Relaxed structures: amorphous SiO2/HfO2 with an oxide layer of 75% Ti and 25% Pa

Each slab has the added oxide between SiO2 below and HfO2 above. Learned potentials melted, quenched and relaxed it. DFT then relaxed only its middle, for up to 12 steps.

A slab (Hf24O113Pa2Si24Ti6), relaxed in r2SCAN:
169
Lattice="10.5 0 0 0 10.5 0 0 0 29" pbc="T T F"
O 4.05 3.231 5.168
O 6.595 4.036 5.24
O 1.349 4.02 5.42
O 7.47 6.649 5.431
O 6.12 1.372 5.577
O 5.039 7.69 5.586
O 3.249 5.728 5.65
Si 5.555 2.891 5.752
O 9.084 4.483 5.839
O 6.96 9.418 5.787
Si 2.902 4.169 5.9
Si 7.578 5.099 6.004
Si 6.583 7.89 6.067
O 8.576 0.774 6.259
Si 0.034 3.964 6.404
Si 3.808 7.034 6.414
Si 7.029 0.372 6.513
O 2.605 8.134 6.524
O 0.008 2.388 6.792
O 0.534 10.145 6.756
Si 9.966 0.881 7.069
O 5.448 2.96 7.359
Si 1.488 8.949 7.41
O 2.979 3.756 7.491
O 6.995 5.216 7.54
O 0.316 5.029 7.596
O 6.71 7.757 7.691
O 4.504 6.445 7.788
O 0.514 7.755 7.966
O 6.599 0.377 8.138
Si 4.164 3.02 8.316
Si 6.077 6.374 8.258
O 2.411 9.719 8.496
O 9.461 0.794 8.598
Si 0.559 6.25 8.607
O 3.743 1.508 8.724
O 1.295 1.653 9.158
Si 2.528 0.614 9.305
O 1.947 6.052 9.419
O 9.798 3.317 9.571
O 9.802 6.027 9.636
Si 6.748 0.743 9.716
Si 10.275 1.774 9.652
O 4.499 3.802 9.666
O 6.869 2.364 9.814
O 6.143 6.391 9.862
Si 9.436 4.66 10.43
O 7.92 0.114 10.694
O 5.456 0.381 10.656
O 3.871 7.294 10.741
O 2.525 0.142 10.837
O 7.858 4.577 10.781
Si 2.639 6.283 10.868
O 10.133 1.265 11.176
Si 7.083 3.231 11.166
Si 4.18 3.651 11.238
Si 5.423 7.059 11.161
O 3.225 4.901 11.524
O 5.959 8.536 11.478
O 3.502 2.314 11.745
O 10.21 4.628 11.834
Si 8.728 0.912 11.89
O 5.684 3.629 11.944
O 1.549 6.817 11.927
Si 5.508 9.968 12.006
Si 2.904 0.885 12.221
O 7.904 2.292 12.202
O 5.63 6.208 12.493
O 4.088 10.328 12.766
Ti 0.644 5.653 12.986
O 1.679 1.157 13.197
O 8.977 0.144 13.292
O 6.525 10.296 13.251
O 1.714 4.412 13.75
O 7.982 4.996 14.111
Pa 5.957 4.997 14.248
Si 7.846 9.892 14.23
O 10.394 6.588 14.307
O 8.437 8.434 14.574
O 3.857 1.571 14.682
Ti 1.026 1.947 14.755
O 9.96 2.913 14.777
O 4.385 3.958 14.813
O 5.283 8.65 14.834
O 3.614 6.384 14.853
Ti 2.676 4.744 15.228
Pa 4.838 0.152 15.326
Ti 8.791 4.071 15.581
O 7.276 10.432 15.639
O 0.816 0.49 15.748
Ti 9.598 7.472 15.669
O 7.162 3.254 15.825
O 2.021 2.979 15.944
Ti 4.332 7.615 15.959
O 3.201 9.32 16.022
O 5.874 6.224 16.078
O 1.52 5.567 16.344
O 8.743 5.978 16.453
O 0.366 8.333 16.663
Hf 1.614 9.96 17.209
O 5.88 0.975 17.472
O 9.113 3.702 17.45
O 5.737 8.313 17.463
O 3.292 0.904 17.613
O 8.371 8.182 17.641
Hf 7.028 6.52 17.694
O 3.283 7.501 17.679
O 8.479 0.935 17.821
Hf 7.261 2.643 17.832
O 3.608 4.427 17.769
Hf 2.297 2.695 17.942
Hf 7.164 9.859 17.895
O 6.64 4.557 18.131
O 0.825 1.387 18.217
Hf 2.104 5.908 18.194
O 1.086 4.079 18.808
O 0.46 9.572 18.977
O 0.408 6.448 19.078
Hf 4.592 0.916 19.233
Hf 9.703 4.567 19.189
Hf 9.716 8.025 19.199
Hf 4.516 8.095 19.247
Hf 9.792 0.85 19.294
Hf 4.932 4.511 19.318
O 5.759 6.459 19.322
O 5.848 2.615 19.384
O 5.838 9.781 19.463
O 8.467 6.217 19.578
O 3.325 2.632 19.729
O 8.732 2.733 19.719
O 3.289 9.709 19.715
O 8.483 9.716 19.724
O 3.331 6.147 19.822
O 4.466 0.966 21.381
O 9.714 0.966 21.374
O 4.463 4.462 21.381
O 9.712 4.463 21.376
O 4.461 7.96 21.375
O 9.71 7.962 21.369
O 1.936 0.965 21.575
O 7.183 0.961 21.571
O 1.933 4.463 21.575
O 7.182 4.46 21.574
O 1.929 7.963 21.564
O 7.181 7.962 21.564
Hf 3.05 2.715 21.865
Hf 8.298 2.712 21.858
Hf 3.047 6.215 21.859
Hf 8.297 6.212 21.853
Hf 3.047 9.712 21.857
Hf 8.297 9.711 21.851
Hf 0.46 0.962 22.962
Hf 5.711 0.959 22.966
Hf 0.458 4.463 22.964
Hf 5.71 4.461 22.966
Hf 0.458 7.962 22.956
Hf 5.71 7.96 22.959
O 4.412 2.715 23.345
O 9.661 2.715 23.336
O 4.411 6.215 23.336
O 9.659 6.218 23.332
O 4.413 9.711 23.331
O 9.662 9.713 23.326
O 1.603 2.713 23.389
O 6.855 2.709 23.385
O 1.602 6.215 23.383
O 6.855 6.213 23.381
O 1.604 9.71 23.381
O 6.856 9.708 23.381

A slab (Hf24O113Pa2Si24Ti6), relaxed in r2SCAN:
169
Lattice="10.5 0 0 0 10.5 0 0 0 29" pbc="T T F"
O 5.556 5.339 5.231
O 2.915 6.08 5.258
O 3.831 10.454 5.271
O 4.749 7.971 5.352
O 6.627 9.704 5.375
O 1.243 9.675 5.506
Si 4.431 6.442 5.737
O 7.293 3.114 5.784
O 9.223 9.119 5.774
Si 5.069 9.499 5.811
O 1.045 4.351 5.892
O 0.517 7.113 5.891
Si 2.395 0.167 6.069
O 1.891 1.73 6.124
Si 1.555 5.878 6.148
O 9.864 2.401 6.195
Si 6.113 4.17 6.23
Si 0.204 8.68 6.282
Si 7.862 9.688 6.452
Si 0.844 2.901 6.629
O 4.822 3.277 6.702
Si 8.362 2.306 6.761
O 8.015 0.734 6.94
O 4.457 6.346 7.351
O 5.171 9.845 7.41
O 6.718 4.893 7.569
O 2.683 10.059 7.556
O 1.917 5.953 7.729
O 7.599 8.615 7.667
O 0.293 8.938 7.889
O 8.348 3.036 8.232
O 0.941 3.118 8.242
Si 4.509 2.993 8.282
Si 3.371 5.82 8.414
Si 4.021 10.445 8.391
O 3.85 1.557 8.481
Si 7.117 3.914 8.812
O 3.652 4.265 8.831
O 5.875 2.959 9.17
Si 7.445 8.872 9.256
Si 10.372 9.471 9.36
O 0.494 0.512 9.542
Si 0.813 2.178 9.616
O 8.797 9.661 9.631
O 7.088 7.372 9.681
O 3.707 6.62 9.785
O 3.848 9.924 9.91
O 7.731 4.799 10.011
O 6.355 9.837 9.994
O 2.216 2.113 10.428
O 0.209 8.236 10.368
O 10.287 2.939 10.613
Si 7.357 6.196 10.746
O 0.15 5.544 10.785
Si 5.086 9.616 10.974
Si 4.463 6.633 11.241
O 5.9 5.847 11.401
Si 10.249 7.014 11.368
O 4.971 8.14 11.522
O 8.611 6.833 11.582
Si 0.064 4.164 11.654
Pa 2.452 0.638 11.921
O 2.234 9.16 12.105
O 4.809 0.125 12.196
O 3.398 6.183 12.342
O 1.5 3.982 12.398
O 9.384 4.204 12.788
O 0.523 7.226 12.752
O 0.558 0.742 12.862
O 4.266 3.734 13.355
Ti 2.759 4.772 13.451
Ti 1.948 8.041 13.655
O 3.213 1.255 13.833
O 3.701 8.851 14.168
Si 9.183 4.706 14.327
Ti 4.584 10.324 14.347
Si 0.22 0.21 14.367
O 6.252 2.079 14.355
O 8.191 6.021 14.439
O 0.858 9.205 14.539
Si 5.27 3.356 14.586
O 2.367 6.353 14.628
O 9.124 0.282 14.696
O 6.113 4.696 14.861
O 0.025 5.33 14.921
O 6.379 10.008 14.954
O 2.166 3.779 15.062
Ti 7.46 0.92 15.21
O 8.761 3.485 15.341
O 0.997 1.171 15.421
Ti 2.625 1.97 15.593
Pa 6.667 6.426 15.788
O 4.393 3.103 15.918
O 3.89 0.391 15.979
Ti 1.446 5.385 16.019
O 4.853 7.021 15.955
O 7.832 1.289 16.989
Hf 9.274 3.425 17.302
O 0.764 6.543 17.3
O 0.601 4.156 17.364
O 8.363 5.545 17.358
O 2.644 2.036 17.489
O 3.01 5.303 17.473
O 8.096 8.7 17.538
O 5.65 5.289 17.658
O 2.907 8.752 17.683
O 10.282 1.726 17.789
O 5.382 8.836 17.771
O 0.099 8.964 17.758
O 5.224 1.765 17.929
Hf 4.158 3.575 17.967
Hf 4.068 7.106 17.99
Hf 9.448 7.218 18.025
Hf 4.076 10.479 17.974
Hf 9.305 10.48 18.02
O 7.877 3.414 18.84
Hf 1.441 5.253 19.107
Hf 6.676 1.755 19.23
Hf 1.325 1.949 19.174
Hf 6.902 5.249 19.23
Hf 1.534 8.821 19.192
Hf 6.737 8.765 19.218
O 2.554 0.163 19.302
O 7.871 0.068 19.398
O 2.683 3.601 19.405
O 2.607 6.983 19.431
O 7.907 7.019 19.446
O 5.371 7.02 19.618
O 0.069 0.077 19.684
O 0.105 3.609 19.718
O 5.451 3.621 19.66
O 0.064 7.013 19.682
O 5.368 10.496 19.693
O 1.267 1.804 21.321
O 6.517 1.804 21.319
O 1.268 5.304 21.323
O 6.518 5.305 21.32
O 1.271 8.799 21.325
O 6.519 8.802 21.321
O 3.99 1.812 21.515
O 9.24 1.803 21.513
O 3.989 5.314 21.517
O 9.241 5.307 21.517
O 3.99 8.809 21.516
O 9.242 8.803 21.516
Hf 5.105 0.06 21.802
Hf 10.356 0.054 21.803
Hf 5.105 3.562 21.802
Hf 10.355 3.555 21.803
Hf 5.108 7.061 21.805
Hf 10.359 7.055 21.808
Hf 2.52 1.81 22.905
Hf 7.768 1.803 22.903
Hf 2.52 5.311 22.909
Hf 7.77 5.304 22.906
Hf 2.523 8.808 22.91
Hf 7.771 8.803 22.906
O 1.224 0.06 23.278
O 3.666 0.061 23.327
O 6.473 0.058 23.277
O 8.915 0.054 23.328
O 1.224 3.56 23.279
O 3.666 3.562 23.329
O 6.474 3.558 23.277
O 8.915 3.552 23.326
O 1.229 7.055 23.284
O 3.672 7.062 23.335
O 6.478 7.056 23.279
O 8.92 7.056 23.334

A slab (Hf24O113Pa2Si24Ti6), relaxed in r2SCAN:
169
Lattice="10.5 0 0 0 10.5 0 0 0 29" pbc="T T F"
O 7.792 6.409 5.247
O 9.318 0.576 5.361
O 4.4 3.028 5.438
O 6.5 4.325 5.4
O 5.131 6.697 5.356
O 0.735 9.336 5.385
O 9.634 3.344 5.531
O 1.735 3.892 5.623
O 2.828 7.731 5.645
O 7.236 1.981 5.686
O 10.344 5.91 5.739
Si 6.416 5.857 5.822
Si 8.843 1.992 6.021
Si 5.953 2.95 6.002
O 9.013 8.357 6.001
Si 0.259 4.372 6.142
Si 9.833 9.723 6.097
Si 9.035 6.769 6.203
Si 2.049 9.017 6.242
O 2.794 10.474 6.35
Si 3.193 3.701 6.351
Si 3.943 6.858 6.458
O 3.531 5.275 6.832
O 3.059 2.506 7.473
O 6.294 5.914 7.451
O 9.304 1.963 7.59
O 5.747 2.725 7.591
Si 2.815 0.906 7.703
O 4.352 7.884 7.694
O 1.593 8.544 7.725
O 9.842 10.011 7.697
O 0.318 4.396 7.769
O 8.743 6.346 7.776
Si 10.226 0.905 8.424
O 1.346 0.961 8.393
O 3.918 0.04 8.588
Si 7.461 5.685 8.553
O 7.516 4.09 8.87
Si 4.194 8.937 8.933
Si 6.183 3.18 9.067
Si 0.919 4.782 9.219
O 1.084 6.383 9.242
Si 1.505 7.934 9.221
O 4.996 4.076 9.684
O 2.384 4.256 9.666
O 5.62 8.859 9.66
O 2.981 8.287 9.829
O 7.035 6.526 9.867
O 9.934 1.318 9.979
O 6.555 1.964 10.059
O 0.372 8.635 10.134
O 10.342 4.072 10.212
Si 3.68 4.033 10.613
Si 6.491 7.869 10.603
Si 9.991 2.666 10.937
O 7.818 8.711 11.017
O 1.925 0.102 11.306
O 3.537 2.574 11.303
Si 7.117 2.002 11.584
O 8.556 2.732 11.637
Ti 0.599 9.426 11.734
O 3.869 5.162 11.775
O 5.595 7.605 11.923
Ti 2.257 1.604 12.147
O 0.638 2.458 12.088
O 7.167 0.509 12.185
Si 7.982 9.625 12.335
O 6.16 2.877 12.521
O 9.543 9.974 12.538
O 1.281 8.444 13.04
Si 3.807 5.117 13.396
O 7.332 8.763 13.568
O 2.494 4.221 13.73
Ti 5.322 8.203 13.661
O 2.185 1.218 13.922
O 10.168 4.574 13.883
O 4.446 9.638 14.008
Si 5.879 3.001 14.115
O 3.946 6.638 14.078
O 5.096 4.445 14.173
O 4.953 1.808 14.627
Pa 1.003 3.148 14.827
O 9.944 1.716 15.041
O 7.246 2.862 14.983
Hf 1.04 8.402 14.988
Si 9.874 5.664 15.057
O 8.626 6.691 15.06
O 0.749 6.526 15.213
Hf 3.593 0.687 15.423
O 6.014 7.707 15.401
Ti 7.787 8.344 15.463
Ti 8.249 1.459 15.65
O 7.634 10.265 15.594
O 9.836 9.081 15.684
O 2.484 9.391 15.897
O 2.551 2.396 16.099
Hf 4.509 6.311 16.14
O 9.951 4.591 16.301
O 2.965 5.128 16.336
O 5.924 5.147 16.748
O 4.075 0.295 17.396
O 8.598 1.297 17.452
O 8.024 8.228 17.526
O 4.114 7.714 17.599
O 1.025 0.201 17.81
O 0.903 8.172 17.803
Pa 9.662 9.738 17.824
O 0.857 2.858 17.874
O 4.639 2.892 17.865
Hf 2.754 3.878 17.869
Hf 2.721 9.382 18.024
O 7.812 3.632 18.21
Ti 5.984 4.249 18.322
Hf 9.851 4.215 18.277
O 1.276 5.226 18.671
O 4.107 5.149 18.853
O 9.4 5.951 19.141
O 6.351 0.581 19.211
Hf 4.563 1.428 19.29
O 6.437 5.838 19.299
Hf 1.039 1.535 19.431
Hf 7.862 1.841 19.373
Hf 0.765 6.966 19.391
Hf 4.587 6.952 19.448
Hf 7.83 7.266 19.367
O 2.788 0.256 19.596
O 9.631 0.473 19.558
O 2.679 2.847 19.791
O 2.687 7.973 19.779
O 9.633 8.343 19.812
O 6.104 2.997 19.934
O 9.757 2.979 19.908
O 6.129 8.27 19.893
O 0.926 1.801 21.525
O 4.423 1.802 21.525
O 7.924 1.803 21.527
O 0.926 7.052 21.517
O 4.426 7.053 21.517
O 7.927 7.053 21.519
O 0.926 4.328 21.715
O 4.423 4.328 21.712
O 7.924 4.329 21.715
O 0.925 9.58 21.715
O 4.431 9.581 21.714
O 7.929 9.582 21.711
Hf 2.674 3.211 22.007
Hf 6.173 3.213 22.005
Hf 9.674 3.213 22.006
Hf 2.678 8.465 21.998
Hf 6.179 8.465 21.998
Hf 9.676 8.464 22.001
Hf 0.926 0.548 23.109
Hf 4.428 0.548 23.108
Hf 7.928 0.549 23.108
Hf 0.927 5.8 23.102
Hf 4.425 5.801 23.1
Hf 7.926 5.801 23.102
O 2.674 1.841 23.483
O 6.171 1.845 23.481
O 9.678 1.843 23.481
O 2.676 4.651 23.532
O 6.173 4.655 23.526
O 9.675 4.653 23.53
O 2.674 7.093 23.47
O 6.176 7.096 23.472
O 9.678 7.094 23.474
O 2.679 9.899 23.528
O 6.181 9.902 23.53
O 9.674 9.9 23.533

A slab (Hf24O113Pa2Si24Ti6), relaxed in r2SCAN:
169
Lattice="10.5 0 0 0 10.5 0 0 0 29" pbc="T T F"
O 3.676 7.601 5.131
O 5.307 5.463 5.346
O 3.082 10.198 5.264
O 2.122 2.226 5.427
O 2.661 4.949 5.421
O 0.123 4.007 5.622
O 5.762 9.239 5.637
Si 3.829 6.07 5.728
Si 4.127 9.036 5.81
O 0.396 0.261 5.855
O 7.866 4.524 5.879
O 7.292 7.121 5.871
O 8.358 9.813 5.934
Si 1.979 0.696 6.003
O 8.884 2.026 5.98
Si 1.704 3.715 5.984
Si 6.698 5.622 6.227
Si 9.169 3.607 6.305
Si 7.172 8.71 6.303
Si 9.377 0.523 6.433
O 3.804 6.419 7.31
O 4.008 9.13 7.426
O 2.336 0.606 7.598
O 1.901 3.538 7.586
O 6.119 5.39 7.778
O 9.402 3.874 7.89
O 7.287 8.563 7.937
O 9.405 0.626 8.06
O 8.967 6.445 8.173
Si 3.455 10.267 8.422
Si 4.685 5.792 8.502
Si 9.754 5.168 8.795
O 0.86 5.498 8.847
Si 8.414 7.812 8.848
O 4.608 0.813 8.944
Si 2.036 4.374 8.962
O 3.617 4.744 9.077
O 9.647 8.794 9.211
O 2.619 9.472 9.55
Si 9.44 10.383 9.488
O 5.181 6.702 9.716
O 7.964 0.099 10.091
O 9.359 4.901 10.312
O 7.621 7.444 10.264
O 7.843 2.742 10.42
O 1.869 3.648 10.415
Si 4.587 1.24 10.56
O 10.405 0.458 10.672
O 4.309 2.813 10.718
Si 6.362 6.571 10.834
Si 7.523 1.305 11.05
Si 8.212 4.15 11.146
O 6.879 5.051 11.077
Si 2.807 9.384 11.148
O 5.979 0.969 11.289
O 3.628 0.265 11.439
Si 3.166 3.73 11.431
O 3.42 7.956 11.476
O 3.551 5.257 11.806
O 1.489 9.483 12.049
Si 0.3 0.052 12.218
O 5.574 6.895 12.224
Si 3.944 6.732 12.401
O 8.097 1.219 12.555
O 8.822 3.872 12.605
O 2.897 2.95 12.805
O 0.821 1.333 13.073
O 9.671 9.778 13.092
O 6.651 8.909 13.647
Ti 7.185 0.146 13.737
Si 1.911 2.277 13.869
O 3.245 6.929 13.855
O 0.51 7.772 14.148
Ti 9.669 3.576 14.2
O 5.691 0.932 14.383
O 0.989 3.496 14.447
Ti 9.671 8.871 14.723
O 2.804 1.466 14.97
O 9.039 4.952 15.102
O 5.667 6.8 15.107
Si 6.617 8.08 15.061
O 8.237 7.631 15.227
O 8.264 10.434 15.193
O 9.203 2.295 15.378
Pa 1.974 7.458 15.553
Pa 4.489 0.666 16.065
O 0.092 9.254 16.221
O 4.048 4.154 16.26
O 6.314 9.122 16.287
O 3.328 9.361 16.328
Ti 5.019 5.619 16.445
Ti 8.862 6.153 16.425
Ti 8.261 1.295 16.531
O 0.069 6.506 16.452
O 6.903 5.237 16.747
O 3.337 6.556 16.676
O 6.683 2.062 16.751
O 4.271 1.941 17.74
O 8.543 7.727 17.992
O 8.531 10.412 17.99
O 1.536 2.475 18.127
O 8.824 2.51 18.075
O 8.913 5.043 18.135
O 5.185 7.57 18.131
O 1.632 7.793 18.086
Hf 7.084 3.836 18.187
O 1.58 4.959 18.222
O 5.096 10.183 18.212
Hf 3.255 3.707 18.275
Hf 10.435 8.986 18.326
O 1.637 10.222 18.327
O 5.113 4.745 18.381
Hf 6.802 8.877 18.373
Hf 3.358 8.909 18.456
Hf 10.485 3.677 18.648
O 6.721 2.23 19.566
Hf 1.643 1.144 19.706
Hf 5.01 1.134 19.663
Hf 8.566 1.092 19.706
Hf 5.125 6.297 19.728
Hf 1.648 6.365 19.674
Hf 8.633 6.424 19.721
O 10.37 7.509 19.817
O 3.388 7.482 19.921
O 6.892 7.486 19.945
O 3.366 2.33 19.958
O 7.043 4.926 20.021
O 10.217 10.203 20.045
O 10.355 2.243 20.06
O 3.33 4.983 20.108
O 3.396 10.217 20.134
O 6.918 10.193 20.083
O 10.392 4.982 20.201
O 1.621 0.848 21.798
O 8.612 0.85 21.794
O 5.121 0.851 21.792
O 1.623 6.099 21.802
O 5.125 6.102 21.804
O 8.614 6.101 21.806
O 1.626 3.571 21.991
O 5.122 3.574 21.996
O 8.621 3.574 21.994
O 1.624 8.821 21.994
O 5.127 8.82 21.997
O 8.623 8.82 21.994
Hf 3.374 4.687 22.285
Hf 6.872 4.69 22.288
Hf 10.374 4.687 22.283
Hf 3.376 9.934 22.277
Hf 6.874 9.936 22.278
Hf 10.373 9.935 22.279
Hf 1.623 2.098 23.381
Hf 5.122 2.096 23.381
Hf 8.62 2.1 23.38
Hf 5.126 7.349 23.39
Hf 1.625 7.35 23.386
Hf 8.623 7.351 23.39
O 3.375 0.8 23.751
O 6.869 0.803 23.752
O 10.366 0.803 23.75
O 3.371 3.243 23.81
O 6.872 3.245 23.81
O 10.374 3.244 23.803
O 3.374 6.053 23.759
O 6.871 6.053 23.768
O 10.375 6.053 23.757
O 3.374 8.495 23.808
O 6.876 8.498 23.812
O 10.374 8.496 23.808

A slab (Hf24O113Pa2Si24Ti6), relaxed in r2SCAN:
169
Lattice="10.5 0 0 0 10.5 0 0 0 29" pbc="T T F"
O 2.317 4.683 5.08
O 10.159 4.002 5.242
O 4.77 3.497 5.273
O 4.715 6.122 5.351
O 7.372 3.883 5.632
Si 3.841 4.795 5.672
O 1.594 2.268 5.854
Si 1.159 3.825 5.869
O 6.919 7.622 5.884
O 6.469 1.469 6.106
O 2.811 0.039 6.226
Si 6.066 3.047 6.157
Si 8.874 3.632 6.194
O 8.157 9.908 6.227
Si 5.41 7.195 6.361
O 4.389 8.449 6.429
O 8.982 2.022 6.487
O 9.612 7.793 6.641
Si 7.846 0.887 6.783
Si 8.081 8.376 6.768
Si 2.26 1.358 7.003
Si 3.17 9.232 7.119
O 3.602 4.779 7.272
O 1.856 8.238 7.286
O 1.033 4.197 7.455
O 8.996 4.578 7.517
O 5.712 3.369 7.728
O 3.384 2.216 7.815
Si 0.318 7.854 7.762
O 5.585 6.609 7.876
O 1.217 0.791 8.105
Si 4.162 3.597 8.214
O 7.567 8.204 8.328
O 7.768 0.681 8.369
Si 10.361 4.846 8.369
O 0.245 6.421 8.535
O 3.718 9.927 8.496
O 10.392 9.069 8.738
Si 6.347 7.464 9.03
Si 0.547 10.443 9.278
O 10.058 4.057 9.737
O 5.503 8.631 9.69
O 5.541 0.812 9.821
Si 7.116 1.201 9.759
O 4.145 3.855 9.801
Si 4.627 9.95 9.841
O 9.983 0.97 9.896
O 7.547 2.781 9.885
O 6.836 6.567 10.244
O 1.476 10.01 10.549
Si 8.763 3.594 10.622
O 7.804 0.468 11.078
O 3.939 9.737 11.307
Si 9.304 1.017 11.364
Si 4.201 4.25 11.381
O 8.284 4.846 11.467
O 2.967 5.276 11.581
O 9.306 2.57 11.79
O 5.608 4.922 11.804
Si 6.345 6.341 11.762
Si 1.393 0.135 12.044
O 2.257 1.47 12.132
O 5.156 7.413 12.198
O 10.285 0.236 12.369
O 4.178 3.021 12.42
O 0.551 5.085 12.629
Si 2.036 5.687 12.85
O 7.498 6.709 12.866
O 1.964 7.33 13.019
Si 3.459 1.826 13.209
Hf 9.2 5.259 13.2
Pa 4.11 8.823 13.234
O 1.839 9.779 13.369
O 4.555 0.63 13.511
O 9.686 6.943 14.106
O 6.166 9.224 14.116
O 2.737 5.094 14.181
Ti 7.79 8.145 14.194
Hf 0.492 8.4 14.286
O 9.121 9.308 14.339
O 2.728 2.095 14.628
O 9.001 4.002 14.696
O 4.311 7.376 15.156
Ti 5.347 0.069 15.523
O 3.608 10.04 15.542
O 7.295 7.208 15.632
O 1.734 7.519 15.704
Hf 2.002 0.746 15.914
Ti 10.146 3.7 16.045
Hf 2.992 5.885 15.953
O 0.716 9.599 16.079
O 0.874 4.978 16.218
O 0.34 1.999 16.299
Ti 5.665 7.283 16.447
O 5.663 1.442 16.563
O 4.914 5.463 16.676
O 5.778 9.187 16.757
Si 1.243 8.35 17.082
O 0.117 7.403 17.725
O 2.301 1.072 17.783
O 9.651 3.783 17.846
O 2.436 6.216 17.925
O 2.439 8.873 18.028
O 6.936 3.616 18.197
O 7.178 6.715 18.255
O 4.83 7.379 18.314
O 7.175 0.217 18.432
Hf 0.524 2.053 18.449
O 1.659 3.72 18.374
Hf 0.494 5.505 18.365
Ti 5.882 1.904 18.521
Hf 5.595 5.234 18.637
O 0.104 0.062 18.765
O 4.553 3.285 18.812
Hf 5.577 9.28 18.841
O 4.593 0.596 19.031
Hf 2.594 10.38 19.608
Hf 8.22 3.694 19.727
O 9.334 5.513 19.68
Hf 2.996 7.269 19.68
O 9.463 2.065 19.809
Ti 8.099 6.972 19.806
O 9.273 8.37 19.757
Pa 8.785 10.375 19.76
Hf 2.938 3.819 19.863
O 4.121 5.503 19.999
O 4.059 8.957 20.127
O 1.817 1.848 20.194
O 6.807 2.035 20.208
O 1.554 5.478 20.21
O 6.875 8.762 20.249
O 6.855 5.273 20.301
O 1.566 8.761 20.332
O 2.763 0.097 21.892
O 8.014 0.09 21.9
O 2.761 3.598 21.896
O 8.012 3.595 21.9
O 2.756 7.106 21.894
O 8.008 7.094 21.899
O 0.237 0.097 22.087
O 5.488 0.096 22.093
O 0.236 3.598 22.088
O 5.488 3.597 22.094
O 0.232 7.099 22.088
O 5.483 7.097 22.091
Hf 1.353 1.848 22.378
Hf 6.603 1.846 22.386
Hf 6.6 5.348 22.384
Hf 1.35 5.35 22.379
Hf 1.352 8.848 22.376
Hf 6.602 8.846 22.384
Hf 4.016 0.095 23.478
Hf 9.271 0.094 23.48
Hf 4.016 3.596 23.481
Hf 9.268 3.595 23.481
Hf 4.013 7.098 23.479
Hf 9.266 7.096 23.48
O 2.724 1.849 23.849
O 2.721 5.352 23.85
O 5.165 1.846 23.906
O 7.977 1.848 23.855
O 10.417 1.845 23.901
O 5.162 5.347 23.907
O 7.974 5.348 23.854
O 10.415 5.347 23.903
O 5.164 8.844 23.906
O 7.974 8.845 23.857
O 10.417 8.847 23.903
O 2.724 8.853 23.85
